Relaxed structures from a DFT study of aniline adsorbed on aminated monoclinic HfO2(001), with 3.8 bridging NH2 and 3.8 bridging OH per nm²

They can include metastable forms and reference structures, such as a clean host or a free molecule. Learned potentials proposed many of the starting structures, and made any amorphous part.

A slab (C6H31Hf32N9O64), relaxed in r2SCAN+rVV10 with the first 40 atoms held:
142
Lattice="10.179 0 0 0 10.3684 0 0 0 33" pbc="T T F"
H 4.284 1.05 5.001
H 9.373 1.047 5
H 4.287 6.232 5
H 9.374 6.232 5.001
H 3.098 2.048 5.49
H 8.188 2.046 5.488
H 3.101 7.231 5.486
H 8.187 7.23 5.488
N 3.767 1.36 5.815
N 8.857 1.359 5.814
N 3.769 6.543 5.813
N 8.856 6.543 5.814
O 4.429 3.962 6.258
O 9.518 3.962 6.258
O 4.428 9.146 6.258
O 9.518 9.146 6.258
H 0.518 0.019 6.366
H 5.608 0.019 6.365
H 0.519 5.203 6.365
H 5.607 5.203 6.369
O 1.145 0.739 6.639
O 6.234 0.739 6.64
O 1.146 5.925 6.638
O 6.234 5.923 6.642
Hf 2.993 4.974 7.156
Hf 8.082 4.974 7.157
Hf 2.992 10.159 7.157
Hf 8.082 10.158 7.157
Hf 5.071 2.413 7.383
Hf 10.161 2.412 7.382
Hf 5.071 7.597 7.383
Hf 10.16 7.596 7.383
O 1.775 3.385 7.637
O 6.864 3.384 7.637
O 1.775 8.568 7.637
O 6.864 8.569 7.637
O 3.574 1.24 8.471
O 8.664 1.239 8.471
O 3.574 6.424 8.47
O 8.663 6.423 8.471
O 4.039 3.897 8.771
O 9.128 3.896 8.772
O 4.042 9.083 8.774
O 9.126 9.081 8.778
O 0.78 1.693 9.329
O 5.873 1.689 9.33
O 0.781 6.876 9.329
O 5.871 6.876 9.328
Hf 2.465 2.773 9.654
Hf 7.555 2.775 9.657
Hf 2.464 7.961 9.654
Hf 7.55 7.963 9.661
Hf 4.707 0.219 10.115
Hf 9.787 0.223 10.111
Hf 4.697 5.406 10.106
Hf 9.784 5.408 10.108
O 1.319 4.3 10.361
O 6.408 4.298 10.365
O 1.325 9.493 10.356
O 6.416 9.486 10.381
O 3.132 1.331 11.049
O 3.127 6.516 11.042
O 8.214 6.521 11.046
O 8.215 1.332 11.057
O 3.62 3.837 11.324
O 8.712 3.835 11.324
O 3.629 9.022 11.325
O 8.717 9.03 11.345
O 0.34 0.863 12.015
O 5.433 0.865 12.027
O 0.329 6.045 12.013
O 5.43 6.052 12.007
Hf 2.049 4.948 12.256
Hf 7.147 4.947 12.262
Hf 2.054 10.126 12.261
Hf 7.162 10.14 12.297
Hf 4.277 2.396 12.715
Hf 9.37 2.394 12.723
Hf 4.297 7.586 12.71
Hf 9.375 7.592 12.726
O 0.889 3.463 13.028
O 5.965 3.472 13.032
O 0.922 8.609 12.99
O 5.997 8.645 13.029
O 2.692 1.271 13.615
O 7.801 1.287 13.642
O 2.721 6.453 13.599
O 7.793 6.464 13.608
O 3.179 3.936 13.89
O 8.269 3.941 13.881
O 3.198 9.122 13.892
O 8.294 9.144 13.947
O 10.046 1.829 14.747
O 4.965 6.996 14.741
O 10.065 6.978 14.737
O 4.922 1.828 14.753
Hf 1.673 2.759 14.969
Hf 6.743 2.757 14.975
Hf 1.695 7.903 14.95
Hf 6.77 7.948 14.976
Hf 3.741 0.205 15.223
Hf 3.763 5.386 15.21
Hf 8.833 5.391 15.209
Hf 8.839 0.261 15.338
O 0.539 9.577 15.585
O 0.521 4.441 15.688
O 5.611 4.455 15.704
O 5.593 9.63 15.677
H 1.169 10.298 15.84
H 6.216 0.001 15.951
H 1.145 5.16 15.977
H 6.241 5.17 15.992
O 2.273 1.201 16.148
O 7.285 1.205 16.142
O 2.326 6.381 16.134
O 7.408 6.406 16.133
N 2.985 3.804 16.545
N 8.062 3.805 16.508
N 2.98 8.984 16.546
N 8.041 8.975 16.593
H 8.766 3.137 16.793
H 3.653 3.12 16.882
H 8.657 8.227 16.891
H 3.654 8.293 16.856
H 0.701 0.891 17.418
H 7.578 4.071 17.359
H 2.491 4.164 17.353
H 7.465 9.215 17.392
H 2.451 9.258 17.365
N 9.883 0.777 17.615
H 9.705 10.192 17.913
H 1.074 2.868 18.434
C 9.447 1.729 18.573
H 7.534 0.808 18.877
C 0.089 2.81 18.884
C 8.182 1.632 19.148
C 9.819 3.801 19.746
C 7.746 2.618 20.02
H 0.283 4.643 19.974
C 8.555 3.711 20.317
H 6.76 2.539 20.462
H 8.204 4.483 20.991

A slab (C6H31Hf32N9O64), relaxed in r2SCAN+rVV10 with the first 40 atoms held:
142
Lattice="10.179 0 0 0 10.3684 0 0 0 33" pbc="T T F"
H 4.284 1.05 5.001
H 9.373 1.047 5
H 4.287 6.232 5
H 9.374 6.232 5.001
H 3.098 2.048 5.49
H 8.188 2.046 5.488
H 3.101 7.231 5.486
H 8.187 7.23 5.488
N 3.767 1.36 5.815
N 8.857 1.359 5.814
N 3.769 6.543 5.813
N 8.856 6.543 5.814
O 4.429 3.962 6.258
O 9.518 3.962 6.258
O 4.428 9.146 6.258
O 9.518 9.146 6.258
H 0.518 0.019 6.366
H 5.608 0.019 6.365
H 0.519 5.203 6.365
H 5.607 5.203 6.369
O 1.145 0.739 6.639
O 6.234 0.739 6.64
O 1.146 5.925 6.638
O 6.234 5.923 6.642
Hf 2.993 4.974 7.156
Hf 8.082 4.974 7.157
Hf 2.992 10.159 7.157
Hf 8.082 10.158 7.157
Hf 5.071 2.413 7.383
Hf 10.161 2.412 7.382
Hf 5.071 7.597 7.383
Hf 10.16 7.596 7.383
O 1.775 3.385 7.637
O 6.864 3.384 7.637
O 1.775 8.568 7.637
O 6.864 8.569 7.637
O 3.574 1.24 8.471
O 8.664 1.239 8.471
O 3.574 6.424 8.47
O 8.663 6.423 8.471
O 4.041 3.898 8.773
O 9.127 3.897 8.777
O 4.038 9.081 8.772
O 9.127 9.08 8.774
O 0.782 1.69 9.327
O 5.871 1.691 9.328
O 0.78 6.875 9.329
O 5.872 6.875 9.33
Hf 2.464 2.777 9.654
Hf 7.55 2.779 9.659
Hf 2.465 7.957 9.654
Hf 7.555 7.959 9.658
Hf 4.696 0.222 10.106
Hf 9.784 0.224 10.108
Hf 4.706 5.403 10.113
Hf 9.785 5.408 10.112
O 1.321 4.305 10.36
O 6.415 4.302 10.377
O 1.318 9.482 10.363
O 6.409 9.482 10.365
O 3.127 1.332 11.041
O 8.214 1.335 11.045
O 3.131 6.514 11.048
O 8.213 6.517 11.058
O 3.627 3.837 11.323
O 8.715 3.845 11.34
O 3.62 9.021 11.325
O 8.712 9.019 11.33
O 0.333 0.865 12.01
O 5.429 0.866 12.008
O 5.432 6.048 12.025
O 0.338 6.051 12.017
Hf 2.053 4.944 12.262
Hf 7.16 4.956 12.293
Hf 2.05 10.132 12.258
Hf 7.145 10.131 12.263
Hf 4.294 2.402 12.711
Hf 9.374 2.408 12.72
Hf 4.278 7.579 12.715
Hf 9.368 7.579 12.732
O 0.911 3.438 13.002
O 5.997 3.459 13.025
O 0.883 8.654 13.036
O 5.969 8.652 13.03
O 2.719 1.271 13.598
O 7.794 1.28 13.603
O 2.69 6.459 13.614
O 7.8 6.466 13.644
O 3.193 3.941 13.885
O 8.297 3.954 13.935
O 3.181 9.122 13.89
O 8.265 9.125 13.894
O 4.959 1.812 14.744
O 10.061 1.794 14.734
O 4.926 7.01 14.748
O 10.043 7.014 14.765
Hf 1.692 2.727 14.953
Hf 6.767 2.763 14.973
Hf 1.68 7.94 14.968
Hf 6.742 7.939 14.977
Hf 3.758 0.203 15.215
Hf 8.833 0.22 15.207
Hf 3.731 5.391 15.226
Hf 8.843 5.418 15.331
O 0.538 4.396 15.627
O 5.589 4.449 15.666
O 0.51 9.614 15.713
O 5.614 9.635 15.707
H 6.21 5.185 15.945
H 1.138 5.102 15.971
H 1.138 10.335 15.991
H 6.243 10.36 15.981
O 2.312 1.193 16.126
O 7.395 1.213 16.125
O 7.282 6.394 16.143
O 2.287 6.402 16.154
N 2.998 3.781 16.529
N 2.985 8.991 16.547
N 8.072 9.002 16.537
N 8.022 3.787 16.566
H 3.692 3.094 16.798
H 8.842 8.41 16.817
H 8.694 3.105 16.9
H 3.652 8.299 16.868
H 2.444 3.967 17.357
H 7.472 4.054 17.373
H 0.218 6.851 17.424
H 2.48 9.315 17.363
H 7.586 9.291 17.378
N 9.619 6.226 17.613
H 8.746 6.736 17.724
H 1.837 5.55 18.473
C 9.898 5.394 18.724
C 1.039 5.084 19.044
H 7.835 5.145 19.266
C 8.86 4.864 19.486
C 1.311 4.208 20.086
H 2.341 3.967 20.324
C 9.141 3.991 20.528
C 0.276 3.648 20.826
H 8.327 3.581 21.113
H 0.491 2.963 21.636

A slab (C6H31Hf32N9O64), relaxed in r2SCAN+rVV10 with the first 40 atoms held:
142
Lattice="10.179 0 0 0 10.3684 0 0 0 33" pbc="T T F"
H 4.284 1.05 5.001
H 9.373 1.047 5
H 4.287 6.232 5
H 9.374 6.232 5.001
H 3.098 2.048 5.49
H 8.188 2.046 5.488
H 3.101 7.231 5.486
H 8.187 7.23 5.488
N 3.767 1.36 5.815
N 8.857 1.359 5.814
N 3.769 6.543 5.813
N 8.856 6.543 5.814
O 4.429 3.962 6.258
O 9.518 3.962 6.258
O 4.428 9.146 6.258
O 9.518 9.146 6.258
H 0.518 0.019 6.366
H 5.608 0.019 6.365
H 0.519 5.203 6.365
H 5.607 5.203 6.369
O 1.145 0.739 6.639
O 6.234 0.739 6.64
O 1.146 5.925 6.638
O 6.234 5.923 6.642
Hf 2.993 4.974 7.156
Hf 8.082 4.974 7.157
Hf 2.992 10.159 7.157
Hf 8.082 10.158 7.157
Hf 5.071 2.413 7.383
Hf 10.161 2.412 7.382
Hf 5.071 7.597 7.383
Hf 10.16 7.596 7.383
O 1.775 3.385 7.637
O 6.864 3.384 7.637
O 1.775 8.568 7.637
O 6.864 8.569 7.637
O 3.574 1.24 8.471
O 8.664 1.239 8.471
O 3.574 6.424 8.47
O 8.663 6.423 8.471
O 4.042 3.898 8.773
O 9.127 3.898 8.777
O 4.038 9.081 8.772
O 9.127 9.081 8.773
O 0.782 1.692 9.328
O 5.87 1.692 9.328
O 0.779 6.877 9.329
O 5.872 6.875 9.331
Hf 2.464 2.777 9.654
Hf 7.55 2.78 9.659
Hf 2.464 7.958 9.653
Hf 7.555 7.96 9.658
Hf 4.696 0.222 10.106
Hf 9.784 0.224 10.108
Hf 4.706 5.403 10.114
Hf 9.785 5.408 10.112
O 1.323 4.309 10.357
O 6.415 4.303 10.379
O 1.317 9.483 10.363
O 6.409 9.484 10.364
O 3.127 1.332 11.043
O 8.214 1.337 11.045
O 3.131 6.516 11.048
O 8.213 6.517 11.058
O 3.627 3.837 11.324
O 8.716 3.847 11.339
O 3.619 9.022 11.324
O 8.711 9.019 11.329
O 0.329 0.862 12.012
O 5.43 0.867 12.008
O 0.338 6.05 12.018
O 5.43 6.049 12.028
Hf 2.053 4.943 12.26
Hf 7.161 4.957 12.295
Hf 2.049 10.133 12.258
Hf 7.147 10.133 12.262
Hf 4.295 2.401 12.712
Hf 9.374 2.412 12.72
Hf 4.276 7.582 12.712
Hf 9.367 7.578 12.73
O 0.92 3.427 12.99
O 5.995 3.46 13.026
O 0.884 8.653 13.035
O 5.967 8.655 13.028
O 2.719 1.27 13.6
O 7.795 1.281 13.603
O 2.691 6.459 13.613
O 7.798 6.47 13.644
O 3.195 3.94 13.889
O 8.296 3.959 13.935
O 3.179 9.123 13.89
O 8.265 9.126 13.891
O 4.958 1.814 14.745
O 10.065 1.794 14.733
O 4.921 7.017 14.751
O 10.043 7.018 14.76
Hf 1.694 2.722 14.953
Hf 6.769 2.766 14.976
Hf 1.676 7.94 14.968
Hf 6.738 7.942 14.973
Hf 3.757 0.203 15.216
Hf 8.833 0.221 15.205
Hf 3.74 5.391 15.218
Hf 8.836 5.433 15.34
O 0.538 4.39 15.59
O 5.594 4.455 15.664
O 0.512 9.617 15.711
O 5.609 9.639 15.707
H 1.16 5.109 15.868
H 6.213 5.186 15.958
H 1.139 10.336 15.993
H 6.24 10.36 15.982
O 2.318 1.198 16.135
O 7.399 1.214 16.125
O 2.273 6.38 16.147
O 7.291 6.408 16.149
N 2.993 3.798 16.539
N 2.984 8.981 16.543
N 8.063 9.006 16.524
N 8.02 3.789 16.561
H 3.672 3.111 16.845
H 8.79 8.346 16.753
H 8.691 3.1 16.881
H 3.658 8.293 16.859
H 2.485 4.088 17.364
H 7.499 4.07 17.386
H 2.478 9.295 17.363
H 7.59 9.263 17.382
H 0.652 6.137 17.459
N 9.816 6.149 17.579
H 9.535 7.116 17.685
H 0.816 4.002 18.64
C 9.371 5.405 18.703
H 7.612 6.604 18.951
C 10.073 4.285 19.136
C 8.171 5.751 19.321
C 9.575 3.514 20.178
C 7.68 4.976 20.363
H 10.127 2.641 20.505
C 8.377 3.853 20.796
H 6.744 5.25 20.835
H 7.991 3.249 21.607

A slab (C6H31Hf32N9O64), relaxed in r2SCAN+rVV10 with the first 40 atoms held:
142
Lattice="10.179 0 0 0 10.3684 0 0 0 33" pbc="T T F"
H 4.284 1.05 5.001
H 9.373 1.047 5
H 4.287 6.232 5
H 9.374 6.232 5.001
H 3.098 2.048 5.49
H 8.188 2.046 5.488
H 3.101 7.231 5.486
H 8.187 7.23 5.488
N 3.767 1.36 5.815
N 8.857 1.359 5.814
N 3.769 6.543 5.813
N 8.856 6.543 5.814
O 4.429 3.962 6.258
O 9.518 3.962 6.258
O 4.428 9.146 6.258
O 9.518 9.146 6.258
H 0.518 0.019 6.366
H 5.608 0.019 6.365
H 0.519 5.203 6.365
H 5.607 5.203 6.369
O 1.145 0.739 6.639
O 6.234 0.739 6.64
O 1.146 5.925 6.638
O 6.234 5.923 6.642
Hf 2.993 4.974 7.156
Hf 8.082 4.974 7.157
Hf 2.992 10.159 7.157
Hf 8.082 10.158 7.157
Hf 5.071 2.413 7.383
Hf 10.161 2.412 7.382
Hf 5.071 7.597 7.383
Hf 10.16 7.596 7.383
O 1.775 3.385 7.637
O 6.864 3.384 7.637
O 1.775 8.568 7.637
O 6.864 8.569 7.637
O 3.574 1.24 8.471
O 8.664 1.239 8.471
O 3.574 6.424 8.47
O 8.663 6.423 8.471
O 4.038 3.897 8.775
O 9.128 3.897 8.774
O 4.038 9.082 8.774
O 9.127 9.081 8.775
O 0.783 1.688 9.326
O 5.872 1.689 9.328
O 0.783 6.872 9.326
O 5.871 6.874 9.329
Hf 2.463 2.776 9.658
Hf 7.554 2.775 9.657
Hf 2.464 7.96 9.656
Hf 7.553 7.96 9.657
Hf 4.698 0.223 10.11
Hf 9.786 0.223 10.11
Hf 4.697 5.407 10.111
Hf 9.787 5.407 10.111
O 1.319 4.298 10.373
O 6.409 4.298 10.369
O 1.317 9.48 10.371
O 6.408 9.483 10.371
O 3.128 1.333 11.046
O 8.216 1.332 11.047
O 3.126 6.517 11.048
O 8.217 6.517 11.046
O 3.623 3.84 11.334
O 8.714 3.839 11.332
O 3.624 9.023 11.329
O 8.713 9.024 11.333
O 0.342 0.872 12.011
O 5.428 0.869 12.016
O 0.341 6.057 12.015
O 5.428 6.052 12.014
Hf 2.056 4.95 12.272
Hf 7.145 4.948 12.268
Hf 2.057 10.135 12.267
Hf 7.144 10.132 12.272
Hf 4.288 2.403 12.723
Hf 9.377 2.4 12.723
Hf 4.286 7.585 12.721
Hf 9.373 7.586 12.722
O 0.893 3.467 13.037
O 5.982 3.467 13.035
O 5.981 8.648 13.034
O 0.887 8.659 13.041
O 2.709 1.28 13.611
O 7.798 1.276 13.613
O 2.707 6.464 13.618
O 7.798 6.46 13.608
O 3.19 3.944 13.908
O 8.277 3.935 13.9
O 3.187 9.126 13.895
O 8.273 9.121 13.905
O 4.96 1.822 14.756
O 10.053 1.81 14.752
O 4.957 7 14.753
O 10.051 7 14.753
Hf 1.679 2.754 14.989
Hf 6.769 2.756 14.989
Hf 6.763 7.942 14.99
Hf 1.676 7.95 14.981
Hf 3.75 0.213 15.225
Hf 8.836 0.21 15.233
Hf 3.753 5.396 15.235
Hf 8.845 5.391 15.22
O 0.521 4.441 15.692
O 5.613 4.453 15.692
O 0.52 9.632 15.703
O 5.615 9.64 15.68
H 1.146 5.165 15.971
H 6.236 5.172 15.982
H 1.143 10.349 15.998
H 6.231 10.352 15.995
O 2.314 1.223 16.139
O 7.405 1.226 16.141
O 2.282 6.392 16.137
O 7.409 6.401 16.129
N 2.983 8.997 16.542
N 2.988 3.821 16.568
N 8.071 3.824 16.559
N 8.064 9.003 16.562
H 3.659 3.126 16.873
H 8.733 3.13 16.886
H 3.684 8.34 16.872
H 8.732 8.31 16.878
H 2.464 4.089 17.394
H 7.545 4.124 17.372
H 2.491 9.314 17.37
H 7.527 9.284 17.376
H 4.581 5.819 18.016
H 2.152 6.423 18.046
H 6.784 6.857 18.352
C 4.678 6.701 18.645
C 5.926 7.264 18.873
N 2.294 6.641 19.032
C 3.534 7.212 19.279
H 1.522 7.168 19.413
C 6.068 8.338 19.747
H 7.044 8.771 19.933
C 3.691 8.282 20.168
C 4.943 8.834 20.397
H 2.818 8.686 20.671
H 5.036 9.664 21.087
